Crystal record: AlGaS2Se (Cmc21)

This crystal was built from InGaS2Se (Cmc21; itself a constructed crystal) by replacing In by Al.

How was it computed?
Structure relaxed by r2SCAN+D3(BJ) in the program VASP. Also run on that structure: the hybrid HSE06+D3(BJ) (VASP). Relaxed separately: rev-vdW-DF2 (VASP).

Computing times, on virtual CPUs of a shared Intel Xeon server
Method | k-points | One run
r2SCAN+D3(BJ) (VASP) | 6×4×6 | not given
rev-vdW-DF2 (VASP) | 6×4×6 | not given
r2SCAN (GPAW) | 6×4×6 | 13 min on 2 CPUs
B1WC (VASP) | 3×2×3 | not given
HSE06+D3(BJ) (VASP) | 3×2×3 | not given
One run is the wall time to compute the 10-atom cell from scratch, at fixed geometry with those k-points, plus any analysis of its bands, orbitals and charges, which differs between methods.

The formation energy's elemental references include the S8 molecule. Optical values are for the mean permittivity over polarisations, from direct transitions, broadened by 0.1 eV or more, and lack excitons, local fields and phonons. They have a k-mesh of their own (8×6×8), which can leave them a few per cent off. For HSE06+D3(BJ) they come from the transitions of r2SCAN+D3(BJ), all moved by the difference between the direct gaps, which can jump by a few tenths of an eV where that gap changes its k-point or its bands. The onset of absorption is not the band gap. In tests on known crystals, it was typically 23% too low in PBEsol and 8% too low in r2SCAN, but 9% too high with the hybrid HSE06. In tests on transparent crystals, the index at 589 nm was typically 11% too high in PBEsol and 6% too high in r2SCAN, and 3 or 4% off with the hybrid HSE06.

Where are the atoms?
Orthorhombic, Cmc21 (No. 36), with a = 3.660 Å, b = 18.909 Å, c = 5.927 Å
S 4a (0, 0.7263, 0.248), 4a (0, 0.3826, 0.327)
Ga 4a (0, 0.6212, 0.453)
Se 4a (0, 0.0641, 0.276)
Al 4a (0, 0.1737, 0.007)

What is known of its stability?
At 0 K, the machine-learned potential MACE-MPA-0+D3(BJ) finds no imaginary vibration in a supercell of 80 atoms.

What does the calculation predict?
Property | Method and value
Band gap (eV) | r2SCAN+D3(BJ) gives 2.63, HSE06+D3(BJ) gives 3.16, rev-vdW-DF2 gives 2.06
Formation energy (eV/atom) | r2SCAN+D3(BJ) gives −1.011, rev-vdW-DF2 gives −0.913
Volume per atom (Å³) | r2SCAN+D3(BJ) gives 20.51, rev-vdW-DF2 gives 20.77
Onset of strong absorption (10 per μm), in eV | r2SCAN+D3(BJ) gives 3.68, HSE06+D3(BJ) gives 4.21, rev-vdW-DF2 gives 3.04
Reflectance at 589 nm (%) | r2SCAN+D3(BJ) gives 21.2, HSE06+D3(BJ) gives 19.4, rev-vdW-DF2 gives 25.6
Refractive index at 589 nm | r2SCAN+D3(BJ) gives 2.71, HSE06+D3(BJ) gives 2.57, rev-vdW-DF2 gives 3.05

In r2SCAN+D3(BJ) the gap is indirect; the valence edge is mainly S p and Se p.